Relaxed surfaces of CsBi3Ti7 (P-3m1)

Miller indices refer to the conventional cell with roughly a = 5.9 Å, c = 17.4 Å. A slab's termination, or an adsorbate's site, needn't be the most stable one. Unless it was free, the lattice is the bulk crystal's, which may come from another functional.

A (0001) slab (6 Bi, 2 Cs and 14 Ti atoms), relaxed in r2SCAN+rVV10:
22
Lattice="5.9042 0 0 -2.9521 5.1132 0 0 0 31.5238" pbc="T T F"
Cs 0 3.409 8.188
Bi 0 0 9.898
Bi 2.952 1.704 9.872
Bi 0 3.409 12.121
Ti 1.522 0.879 12.3
Ti 4.382 0.879 12.3
Ti 2.952 3.356 12.3
Ti 0 1.684 14.621
Ti -1.493 4.271 14.621
Ti 1.493 4.271 14.621
Ti 2.952 1.704 14.678
Ti 0 3.409 16.846
Ti 1.459 0.842 16.903
Ti 4.446 0.842 16.903
Ti 2.952 3.429 16.903
Ti 0 1.757 19.223
Ti -1.43 4.234 19.223
Ti 1.43 4.234 19.223
Bi 2.952 1.704 19.403
Bi 0 0 21.626
Bi 0 3.409 21.651
Cs 2.952 1.704 23.336

A (10-12) slab (18 Bi, 6 Cs and 42 Ti atoms), relaxed in r2SCAN+rVV10 with the first 30 atoms held:
66
Lattice="5.9042 0 0 0 20.2648 0 0 0 29.6685" pbc="T T F"
Ti 2.952 1.099 12.396
Ti 1.494 6.382 12.476
Ti 4.41 6.382 12.476
Bi 2.952 11.766 12.65
Bi 2.952 18.443 12.604
Ti 1.494 3.562 12.778
Ti 4.41 3.562 12.778
Ti 2.952 8.845 12.858
Bi 0 8.975 12.993
Bi 0 17.586 14.078
Ti 1.52 20.112 14.538
Ti 4.384 20.112 14.538
Ti 0 5.046 14.645
Ti 2.952 5.107 14.656
Cs 2.952 15.259 14.692
Ti 0 2.256 15.012
Ti 2.952 2.317 15.024
Cs 0 12.369 14.977
Ti 1.432 7.516 15.131
Ti 4.472 7.516 15.131
Bi 2.952 10.042 15.591
Bi 2.952 18.653 16.676
Ti 0 18.783 16.811
Ti 1.458 3.801 16.891
Ti 4.446 3.801 16.891
Bi 0 15.863 17.019
Bi 0 9.185 17.064
Ti 1.458 0.982 17.192
Ti 4.446 0.982 17.192
Ti 0 6.265 17.272
Bi 2.952 8.869 7.629
Bi 0 3.735 7.917
Ti 0 8.946 8.38
Ti 1.367 6.232 8.548
Ti 4.537 6.232 8.548
Bi 0 11.722 8.939
Bi 2.952 0.231 9.394
Cs 2.952 13.998 9.527
Cs 0 18.242 10.042
Ti 1.513 2.522 10.094
Ti 4.391 2.522 10.094
Ti 2.952 7.713 10.212
Ti 0 7.545 10.481
Ti 2.952 4.934 10.603
Ti 0 4.856 10.71
Ti 1.479 10.081 10.752
Ti 4.425 10.081 10.752
Bi 0 0.999 12.212
Bi 2.952 6.364 17.457
Ti 1.473 17.547 18.916
Ti 4.431 17.547 18.916
Ti 2.952 2.507 18.958
Ti 0 2.429 19.066
Ti 2.952 20.083 19.187
Ti 0 19.915 19.457
Ti 1.439 4.842 19.574
Ti 4.465 4.842 19.574
Cs 2.952 9.386 19.627
Cs 0 13.63 20.142
Bi 0 7.132 20.275
Bi 2.952 15.906 20.729
Ti 1.585 1.131 21.12
Ti 4.319 1.131 21.12
Ti 2.952 18.682 21.289
Bi 2.952 3.629 21.751
Bi 0 18.759 22.039

A (11-21) slab (24 Bi, 8 Cs and 56 Ti atoms), relaxed in r2SCAN+rVV10 with the first 30 atoms held:
88
Lattice="10.2264 0 0 5.1132 17.7425 0 0 0 27.6801" pbc="T T F"
Bi 3.409 4.054 11.779
Ti 8.471 4.231 11.809
Ti 11.91 6.518 12.195
Ti 6.818 6.576 12.204
Ti 3.409 8.711 12.565
Ti 8.543 8.768 12.574
Ti 11.982 11.055 12.96
Bi 6.818 11.233 12.99
Ti 5.991 3.993 13.221
Ti 11.104 3.978 13.308
Bi 10.226 13.435 13.362
Bi 13.635 13.438 13.362
Ti 9.385 6.276 13.632
Cs 6.818 15.11 13.644
Ti 4.272 6.27 13.668
Ti 5.955 8.52 14.048
Ti 11.068 8.526 14.012
Cs 13.635 17.428 14.036
Bi 1.704 1.357 14.318
Bi 5.113 1.361 14.318
Ti 4.236 10.817 14.372
Ti 9.349 10.802 14.459
Bi 8.522 3.563 14.69
Ti 3.358 3.74 14.72
Ti 6.797 6.027 15.106
Ti 11.931 6.085 15.115
Ti 8.522 8.22 15.476
Ti 3.43 8.277 15.485
Ti 6.869 10.564 15.871
Bi 11.931 10.742 15.901
Cs 8.615 2.395 7.541
Bi 11.582 4.757 7.509
Bi 5.791 4.829 7.581
Bi 9.114 7.134 7.648
Ti 6.28 9.403 8.346
Ti 10.993 9.386 8.374
Ti 9.3 11.287 8.71
Ti 4.601 11.321 8.934
Ti 3.525 5.33 9.034
Ti 11.619 7.066 9.402
Ti 6.662 6.832 9.452
Ti 3.397 9.001 9.759
Ti 8.517 8.954 9.767
Bi 12.03 11.647 9.874
Bi 5.407 13.797 9.98
Ti 7.058 11.39 10.078
Bi 8.642 13.792 10.134
Ti 11.077 4.487 10.336
Ti 5.961 4.422 10.436
Cs 12.204 15.449 10.413
Cs 3.287 0.391 10.596
Ti 9.372 6.644 10.847
Ti 4.402 6.758 10.98
Ti 5.893 9.096 11.03
Bi 10.119 1.925 11.2
Ti 11.067 9.089 11.159
Bi 6.868 1.846 11.281
Ti 9.429 11.259 11.528
Ti 4.208 11.323 11.56
Ti 11.131 3.473 16.12
Ti 5.91 3.536 16.153
Bi 8.471 12.949 16.399
Ti 4.272 5.707 16.521
Bi 5.22 12.87 16.48
Ti 9.447 5.7 16.651
Ti 10.938 8.037 16.7
Ti 5.967 8.151 16.833
Cs 12.053 14.404 17.084
Ti 9.378 10.374 17.245
Ti 4.263 10.308 17.344
Cs 8.249 17.089 17.267
Bi 6.698 1.003 17.546
Ti 8.281 3.406 17.602
Bi 9.932 0.998 17.7
Bi 3.31 3.148 17.806
Ti 1.716 5.795 17.921
Ti 6.822 5.841 17.913
Ti 8.678 7.963 18.228
Ti 3.721 7.729 18.279
Ti 11.814 9.466 18.646
Ti 10.738 3.474 18.746
Ti 6.039 3.509 18.971
Ti 4.346 5.41 19.306
Ti 9.06 5.392 19.334
Bi 6.226 7.661 20.032
Bi 9.549 9.967 20.099
Cs 6.724 12.4 20.139
Bi 3.757 10.038 20.171

A (10-10) slab (18 Bi, 6 Cs and 42 Ti atoms), relaxed in r2SCAN+rVV10:
66
Lattice="5.9042 0 0 0 17.4952 0 0 0 30.1171" pbc="T T F"
Cs 0 16.129 7.768
Bi 0 3.214 7.911
Bi 0 12.053 7.945
Ti 0 7.722 8.427
Ti 2.952 7.635 8.502
Ti 2.952 12.043 8.499
Ti 1.418 5.448 9.118
Ti 4.486 5.448 9.118
Bi 2.952 2.956 9.297
Ti 1.406 9.87 9.279
Ti 4.498 9.87 9.279
Bi 2.952 14.544 9.753
Ti 1.377 12.195 10.789
Ti 4.527 12.195 10.789
Ti 1.521 7.581 11.008
Ti 4.383 7.581 11.008
Cs 0 1.289 11.342
Bi 0 14.654 11.501
Ti 2.952 9.93 11.6
Bi 0 5.064 11.673
Ti 2.952 5.217 11.672
Ti 0 9.787 11.732
Bi 2.952 2.819 13.349
Ti 0 12.281 13.343
Bi 2.952 12.417 13.327
Cs 2.952 16.298 13.264
Ti 2.952 7.664 13.398
Ti 0 7.553 13.507
Ti 1.536 5.23 14.193
Ti 4.368 5.23 14.193
Ti 1.467 9.903 14.178
Ti 4.437 9.903 14.178
Bi 0 2.788 15.011
Bi 0 14.708 15.107
Ti 1.467 7.592 15.939
Ti 4.437 7.592 15.939
Ti 1.536 12.265 15.924
Ti 4.368 12.265 15.924
Ti 0 9.943 16.611
Ti 2.952 9.831 16.719
Bi 2.952 5.078 16.79
Ti 0 5.214 16.774
Bi 2.952 14.676 16.768
Cs 2.952 1.197 16.854
Ti 0 7.708 18.386
Ti 2.952 12.278 18.445
Bi 0 12.432 18.444
Ti 2.952 7.565 18.517
Bi 0 2.841 18.616
Cs 0 16.207 18.775
Ti 1.521 9.914 19.109
Ti 4.383 9.914 19.109
Ti 1.377 5.3 19.329
Ti 4.527 5.3 19.329
Bi 2.952 2.951 20.364
Ti 1.406 7.625 20.838
Ti 4.498 7.625 20.838
Bi 2.952 14.539 20.821
Ti 1.418 12.048 20.999
Ti 4.486 12.048 20.999
Ti 2.952 5.452 21.618
Ti 2.952 9.86 21.615
Ti 0 9.773 21.691
Bi 0 5.442 22.172
Bi 0 14.281 22.206
Cs 0 1.366 22.349

A (01-11) slab (18 Bi, 6 Cs and 42 Ti atoms), relaxed in r2SCAN+rVV10 with the first 26 atoms held:
66
Lattice="5.9042 0 0 -2.9521 18.2271 0 0 0 31.5101" pbc="T T F"
Ti 0 14.094 13.1
Bi 2.952 14.281 13.098
Bi 0 6.815 13.504
Ti 2.952 7.002 13.503
Bi 0 16.903 14.107
Ti 2.952 9.748 14.423
Ti 0 9.698 14.459
Cs 0 3.041 14.607
Ti -1.458 12.124 14.627
Ti 1.458 12.124 14.627
Ti -1.52 14.833 15.627
Ti 1.52 14.833 15.627
Bi 2.952 17.384 15.742
Bi 2.952 5.146 15.768
Ti 1.52 7.698 15.883
Ti 4.384 7.698 15.883
Cs 2.952 1.262 16.903
Ti -1.458 10.406 16.883
Ti 1.458 10.406 16.883
Ti 0 12.832 17.051
Ti 2.952 12.782 17.087
Bi 0 5.628 17.403
Ti 2.952 15.528 18.007
Bi 0 15.716 18.006
Bi 2.952 8.249 18.412
Ti 0 8.436 18.411
Bi 0 12.481 7.985
Ti 2.952 12.621 8.455
Cs 2.952 1.622 8.994
Bi 2.952 15.36 9.023
Ti 0 8.425 9.638
Ti 2.952 8.323 9.709
Ti -1.437 10.745 9.856
Ti 1.437 10.745 9.856
Bi 0 3.88 10.579
Ti -1.399 13.368 10.688
Ti 1.399 13.368 10.688
Bi 0 15.918 10.653
Ti 1.421 6.407 10.957
Ti 4.483 6.407 10.957
Cs 2.952 18.022 11.923
Bi 2.952 4.11 12.025
Ti 1.522 9.006 12.102
Ti 4.382 9.006 12.102
Ti 0 11.34 12.22
Ti 2.952 11.443 12.15
Ti 0 11.19 19.29
Ti 2.952 11.087 19.36
Ti -1.522 13.524 19.408
Ti 1.522 13.524 19.408
Bi 0 0.193 19.485
Cs 2.952 4.509 19.587
Ti -1.421 16.123 20.553
Ti 1.421 16.123 20.553
Ti -1.399 9.162 20.822
Ti 1.399 9.162 20.822
Bi 2.952 0.424 20.931
Bi 0 6.612 20.857
Ti -1.437 11.785 21.654
Ti 1.437 11.785 21.654
Ti 2.952 14.207 21.801
Ti 0 14.106 21.872
Cs 0 2.682 22.516
Bi 2.952 7.17 22.487
Ti 2.952 9.909 23.055
Bi 0 10.05 23.525

A (01-11) slab (30 Bi, 10 Cs and 70 Ti atoms), relaxed in r2SCAN+rVV10 with the first 26 atoms held:
110
Lattice="5.9042 0 0 -2.9521 18.2271 0 0 0 41.3258" pbc="T T F"
Ti 2.952 15.528 18.007
Bi 0 15.716 18.006
Bi 2.952 8.249 18.412
Ti 0 8.436 18.411
Bi 0 0.11 19.015
Ti 0 11.182 19.331
Ti 2.952 11.132 19.367
Cs 2.952 4.475 19.515
Ti -1.494 13.559 19.535
Ti 1.494 13.559 19.535
Ti -1.432 16.267 20.535
Ti 1.432 16.267 20.535
Bi 2.952 0.591 20.65
Bi 0 6.581 20.676
Ti -1.432 9.132 20.791
Ti 1.432 9.132 20.791
Cs 0 2.696 21.811
Ti -1.494 11.84 21.791
Ti 1.494 11.84 21.791
Ti 0 14.217 21.995
Ti 2.952 14.267 21.959
Bi 2.952 7.062 22.311
Ti 0 16.963 22.915
Bi 2.952 17.15 22.914
Bi 0 9.684 23.32
Ti 2.952 9.871 23.318
Bi 0 12.432 8.01
Ti 2.952 12.574 8.503
Cs 2.952 1.561 8.893
Bi 2.952 15.322 8.999
Ti 0 8.435 9.67
Ti 2.952 8.351 9.76
Ti -1.421 10.728 9.915
Ti 1.421 10.728 9.915
Bi 0 3.92 10.405
Bi 0 15.906 10.622
Ti -1.395 13.358 10.703
Ti 1.395 13.358 10.703
Ti 1.414 6.42 10.947
Ti 4.49 6.42 10.947
Bi 2.952 4.079 11.858
Cs 2.952 18.01 11.857
Ti 1.523 8.996 12.184
Ti 4.381 8.996 12.184
Ti 2.952 11.431 12.169
Ti 0 11.326 12.29
Ti 0 14.137 13.1
Bi 2.952 14.3 13.079
Bi 0 6.775 13.517
Ti 2.952 6.903 13.471
Bi 0 16.93 14.065
Cs 0 3.096 14.287
Ti 2.952 9.75 14.47
Ti 0 9.695 14.588
Ti -1.459 12.143 14.652
Ti 1.459 12.143 14.652
Ti -1.521 14.859 15.614
Ti 1.521 14.859 15.614
Bi 2.952 17.408 15.708
Bi 2.952 5.115 15.764
Ti 1.533 7.666 15.887
Ti 4.371 7.666 15.887
Cs 2.952 1.287 16.886
Ti -1.466 10.424 16.934
Ti 1.466 10.424 16.934
Ti 0 12.85 17.049
Ti 2.952 12.803 17.093
Bi 0 5.577 17.371
Bi 2.952 1.595 23.955
Ti 2.952 12.596 24.233
Ti 0 12.549 24.277
Cs 0 5.885 24.44
Ti -1.466 14.975 24.392
Ti 1.466 14.975 24.392
Ti -1.533 17.733 25.439
Ti 1.533 17.733 25.439
Bi 0 2.057 25.561
Bi 2.952 7.991 25.618
Ti -1.521 10.54 25.712
Ti 1.521 10.54 25.712
Ti -1.459 13.256 26.674
Ti 1.459 13.256 26.674
Ti 0 15.704 26.738
Ti 2.952 15.649 26.856
Cs 2.952 4.076 27.039
Bi 0 8.469 27.261
Bi 2.952 0.396 27.808
Ti 0 0.269 27.855
Bi 2.952 11.099 28.247
Ti 0 11.262 28.225
Ti 0 14.073 29.036
Ti -1.523 16.403 29.141
Ti 1.523 16.403 29.141
Ti 2.952 13.968 29.157
Bi 0 3.093 29.468
Cs 2.952 7.389 29.469
Ti 1.538 0.752 30.379
Ti 4.366 0.752 30.379
Ti -1.395 12.041 30.622
Ti 1.395 12.041 30.622
Bi 0 9.493 30.704
Bi 2.952 3.251 30.921
Ti -1.421 14.671 31.41
Ti 1.421 14.671 31.41
Ti 2.952 17.048 31.566
Ti 0 16.965 31.656
Bi 2.952 10.077 32.327
Cs 0 5.611 32.433
Ti 2.952 12.825 32.823
Bi 0 12.967 33.315

A (10-11) slab (18 Bi, 6 Cs and 42 Ti atoms), relaxed in r2SCAN+rVV10 with the first 34 atoms held:
66
Lattice="5.9042 0 0 2.9521 18.2271 0 0 0 32.7648" pbc="T T F"
Bi 2.952 0.365 13.098
Bi 2.952 12.599 13.122
Ti 4.472 10.037 13.288
Ti 7.336 10.037 13.288
Ti 5.904 7.523 13.414
Ti 2.952 7.585 13.41
Ti 5.904 4.905 14.447
Ti 2.952 4.967 14.443
Ti 1.52 2.453 14.569
Ti 4.384 2.453 14.569
Bi 2.952 18.117 14.735
Bi 5.904 12.125 14.759
Ti 5.904 9.341 15.668
Bi 2.952 9.5 15.768
Ti 1.458 6.859 15.895
Ti 4.446 6.859 15.895
Cs 5.904 16.009 15.894
Ti 1.458 4.196 16.87
Ti 4.446 4.196 16.87
Cs 2.952 13.274 16.871
Bi 2.952 1.555 16.997
Ti 5.904 1.714 17.097
Bi 5.904 11.165 18.03
Bi 2.952 17.158 18.006
Ti 1.52 8.603 18.195
Ti 4.384 8.603 18.195
Ti 2.952 6.089 18.322
Ti 5.904 6.151 18.318
Ti 2.952 3.47 19.354
Ti 5.904 3.532 19.351
Ti 1.432 1.018 19.477
Ti 4.472 1.018 19.477
Bi 5.904 16.683 19.643
Bi 2.952 10.69 19.667
Bi 5.904 2.494 7.872
Bi 2.952 1.767 9.114
Ti 1.431 4.168 9.739
Ti 4.474 4.168 9.739
Ti 2.952 6.458 9.705
Ti 5.904 6.557 9.72
Bi 5.904 10.799 10.509
Cs 2.952 17.878 10.595
Ti 2.952 10.727 11.016
Ti 1.447 8.352 11.147
Ti 4.458 8.352 11.147
Cs 5.904 14.502 11.667
Bi 5.904 3.007 12.069
Ti 2.952 3.126 12.134
Ti 1.52 5.605 12.085
Ti 4.384 5.605 12.085
Ti 2.952 7.929 20.63
Ti 1.52 5.451 20.679
Ti 4.384 5.451 20.679
Bi 5.904 8.049 20.696
Cs 2.952 14.78 21.098
Ti 1.447 2.704 21.618
Ti 4.458 2.704 21.618
Ti 2.952 0.329 21.749
Cs 5.904 11.404 22.17
Bi 5.904 0.256 22.255
Ti 5.904 4.498 23.045
Ti 1.431 6.887 23.026
Ti 4.474 6.887 23.026
Ti 2.952 4.597 23.059
Bi 2.952 9.288 23.651
Bi 5.904 8.561 24.893

A (11-20) slab (24 Bi, 8 Cs and 56 Ti atoms), relaxed in r2SCAN+rVV10 with the first 44 atoms held:
88
Lattice="10.2264 0 0 0 17.4952 0 0 0 26.7565" pbc="T T F"
Ti 0.878 5.288 11.142
Ti 9.349 12.208 11.142
Ti 5.991 5.288 11.23
Ti 4.272 7.607 11.168
Ti 9.385 7.607 11.204
Ti 0.842 9.889 11.204
Ti 5.955 9.889 11.168
Ti 4.236 12.208 11.23
Cs 3.409 1.176 12.662
Bi 0 2.874 12.662
Bi 6.818 2.871 12.662
Bi 3.409 5.107 12.662
Ti 8.471 5.288 12.662
Ti 1.683 7.607 12.662
Ti 6.818 7.665 12.662
Ti 3.409 9.83 12.662
Ti 8.543 9.889 12.662
Ti 1.755 12.208 12.662
Bi 6.818 12.388 12.662
Bi 0 14.621 12.662
Bi 3.409 14.624 12.662
Cs 6.818 16.319 12.662
Ti 5.991 5.288 14.094
Ti 9.385 7.607 14.12
Ti 0.842 9.889 14.12
Ti 4.236 12.208 14.094
Ti 0.878 5.288 14.182
Ti 4.272 7.607 14.157
Ti 5.955 9.889 14.157
Ti 9.349 12.208 14.182
Cs 8.522 1.176 15.614
Bi 1.704 2.871 15.614
Bi 5.113 2.874 15.614
Bi 8.522 5.107 15.614
Ti 3.358 5.288 15.614
Ti 6.797 7.607 15.614
Ti 1.704 7.665 15.614
Ti 8.522 9.83 15.614
Ti 3.43 9.889 15.614
Ti 6.869 12.208 15.614
Bi 1.704 12.388 15.614
Bi 5.113 14.621 15.614
Bi 8.522 14.624 15.614
Cs 1.704 16.319 15.614
Ti 0.964 5.73 8.344
Ti 9.262 11.765 8.344
Ti 9.216 7.663 8.395
Ti 3.915 7.83 8.401
Ti 6.312 9.665 8.401
Ti 1.011 9.832 8.395
Ti 5.713 5.762 8.527
Ti 4.514 11.733 8.527
Bi 4.949 3.117 9.214
Bi 5.277 14.378 9.214
Cs 8.306 1.264 9.339
Bi 1.722 3.066 9.287
Bi 8.504 14.429 9.287
Cs 1.92 16.231 9.339
Bi 8.518 5.095 9.56
Bi 1.708 12.401 9.56
Ti 3.272 5.455 9.705
Ti 6.954 12.04 9.705
Ti 1.692 7.743 9.869
Ti 8.535 9.752 9.869
Ti 6.902 7.557 9.976
Ti 3.325 9.938 9.976
Ti 4.317 7.59 16.919
Ti 9.486 7.598 16.938
Ti 0.74 9.897 16.938
Ti 5.909 9.906 16.919
Ti 0.894 5.344 17.078
Ti 9.332 12.152 17.078
Ti 6.053 5.27 17.191
Ti 4.173 12.225 17.191
Ti 8.552 5.609 18.422
Ti 1.583 7.724 18.387
Ti 6.596 7.686 18.36
Ti 3.63 9.809 18.36
Ti 8.643 9.772 18.387
Ti 1.674 11.887 18.422
Bi 10.136 3.127 18.737
Bi 0.09 14.369 18.737
Bi 3.565 5.513 18.753
Bi 6.662 11.982 18.753
Cs 3.393 1.61 19.024
Bi 7.139 3.184 18.963
Bi 3.088 14.311 18.963
Cs 6.833 15.885 19.024

A (01-12) slab (18 Bi, 6 Cs and 42 Ti atoms), relaxed in r2SCAN+rVV10 with the first 36 atoms held:
66
Lattice="5.9042 0 0 0 20.2648 0 0 0 31.8257" pbc="T T F"
Ti 0 11.927 12.424
Bi 2.952 14.995 12.604
Ti 0 14.814 12.651
Ti 1.494 9.572 12.801
Ti 4.41 9.572 12.801
Bi 0 17.783 12.949
Bi 0 4.199 12.993
Bi 2.952 18.646 14.419
Bi 2.952 5.062 14.462
Ti 1.458 13.273 14.61
Ti 4.446 13.273 14.61
Bi 0 7.85 14.807
Ti 2.952 8.031 14.76
Ti 1.52 16.143 14.924
Ti 4.384 16.143 14.924
Cs 0 0.705 15.035
Ti 0 10.878 15.035
Ti 2.952 10.918 14.988
Cs 0 4.455 16.791
Ti 0 14.547 16.79
Ti 2.952 14.507 16.838
Ti 1.52 9.283 16.901
Ti 4.384 9.283 16.901
Bi 0 17.576 17.019
Ti 2.952 17.394 17.066
Ti 1.458 12.152 17.215
Ti 4.446 12.152 17.215
Bi 2.952 0.099 17.363
Bi 2.952 6.779 17.407
Bi 0 0.962 18.833
Bi 0 7.642 18.877
Ti 1.494 15.853 19.025
Ti 4.41 15.853 19.025
Bi 2.952 10.43 19.221
Ti 0 10.611 19.174
Ti 0 13.498 19.402
Bi 0 11.953 8.063
Bi 2.952 14.986 8.383
Ti 2.952 12.198 8.457
Bi 0 15.931 9.824
Cs 2.952 3.986 10.273
Ti 1.456 10.755 10.289
Ti 4.449 10.755 10.289
Ti 1.415 13.494 10.501
Ti 4.489 13.494 10.501
Cs 2.952 18.241 10.514
Ti 0 8.424 10.663
Ti 2.952 8.269 10.833
Ti 2.952 11.995 12.387
Ti 1.419 6.749 12.539
Ti 4.485 6.749 12.539
Ti 1.419 18.677 19.287
Ti 4.485 18.677 19.287
Ti 2.952 13.43 19.439
Ti 2.952 17.156 20.993
Ti 0 17.001 21.163
Cs 2.952 7.185 21.312
Ti 1.415 11.931 21.325
Ti 4.489 11.931 21.325
Ti 1.456 14.671 21.536
Ti 4.449 14.671 21.536
Cs 2.952 1.174 21.552
Bi 0 9.495 22.002
Bi 2.952 10.439 23.443
Ti 2.952 13.228 23.369
Bi 0 13.472 23.763

A (01-12) slab (30 Bi, 10 Cs and 70 Ti atoms), relaxed in r2SCAN+rVV10 with the first 40 atoms held:
110
Lattice="5.9042 0 0 0 20.2648 0 0 0 40.6545" pbc="T T F"
Ti 2.952 14.507 16.838
Ti 1.52 9.283 16.901
Ti 4.384 9.283 16.901
Bi 0 17.576 17.019
Ti 2.952 17.394 17.066
Ti 1.458 12.152 17.215
Ti 4.446 12.152 17.215
Bi 2.952 0.099 17.363
Bi 2.952 6.779 17.407
Bi 0 0.962 18.833
Bi 0 7.642 18.877
Ti 1.494 15.853 19.025
Ti 4.41 15.853 19.025
Bi 2.952 10.43 19.221
Ti 0 10.611 19.174
Ti 1.432 18.723 19.339
Ti 4.472 18.723 19.339
Cs 2.952 3.285 19.449
Ti 0 13.498 19.402
Ti 2.952 13.459 19.45
Cs 2.952 7.036 21.205
Ti 2.952 17.127 21.205
Ti 1.432 11.863 21.316
Ti 4.472 11.863 21.316
Ti 0 17.088 21.252
Bi 2.952 20.156 21.433
Ti 0 19.975 21.48
Ti 1.494 14.733 21.63
Ti 4.41 14.733 21.63
Bi 0 2.679 21.778
Bi 0 9.359 21.821
Bi 2.952 3.542 23.247
Bi 2.952 10.222 23.291
Ti 1.458 18.434 23.439
Ti 4.446 18.434 23.439
Bi 0 13.01 23.636
Ti 2.952 13.192 23.589
Ti 1.52 1.039 23.753
Ti 4.384 1.039 23.753
Ti 2.952 16.079 23.816
Bi 0 11.913 8.086
Bi 2.952 14.932 8.367
Ti 2.952 12.149 8.513
Cs 2.952 4.436 9.752
Bi 0 15.906 9.793
Ti 1.424 10.769 10.362
Ti 4.48 10.769 10.362
Ti 1.404 13.473 10.505
Ti 4.5 13.473 10.505
Cs 2.952 18.232 10.453
Ti 0 8.509 10.676
Ti 2.952 8.443 10.804
Ti 1.426 6.869 12.421
Ti 4.478 6.869 12.421
Ti 2.952 12.001 12.411
Bi 0 4.297 12.497
Ti 0 11.925 12.52
Ti 0 14.825 12.625
Bi 2.952 15.003 12.567
Bi 0 17.765 12.905
Ti 1.52 9.638 12.984
Ti 4.384 9.638 12.984
Bi 2.952 4.788 13.835
Bi 2.952 18.657 14.38
Ti 1.461 13.304 14.615
Ti 4.443 13.304 14.615
Cs 0 0.875 14.729
Bi 0 7.818 14.832
Ti 2.952 7.941 14.755
Ti 1.522 16.15 14.913
Ti 4.382 16.15 14.913
Ti 2.952 10.937 15.025
Ti 0 10.907 15.122
Cs 0 4.482 16.488
Ti 0 14.554 16.791
Ti 0 16.032 23.864
Cs 0 5.839 24.167
Ti 0 19.679 25.533
Ti 2.952 19.649 25.63
Ti 1.522 14.436 25.742
Ti 4.382 14.436 25.742
Bi 0 2.503 25.823
Ti 2.952 2.38 25.899
Cs 0 9.446 25.926
Ti 1.461 17.282 26.039
Ti 4.443 17.282 26.039
Bi 2.952 11.929 26.274
Bi 2.952 5.533 26.819
Ti 1.52 0.683 27.67
Ti 4.384 0.683 27.67
Bi 0 12.821 27.75
Ti 0 15.761 28.029
Bi 2.952 15.583 28.087
Ti 0 18.661 28.135
Ti 1.426 3.452 28.233
Ti 4.478 3.452 28.233
Bi 0 6.024 28.157
Ti 2.952 18.585 28.243
Ti 2.952 1.878 29.85
Ti 0 1.812 29.978
Ti 1.404 17.113 30.15
Ti 4.5 17.113 30.15
Cs 2.952 12.354 30.202
Ti 1.424 19.817 30.292
Ti 4.48 19.817 30.292
Cs 2.952 5.886 30.903
Bi 0 14.68 30.861
Ti 2.952 18.437 32.141
Bi 2.952 15.654 32.288
Bi 0 18.673 32.569
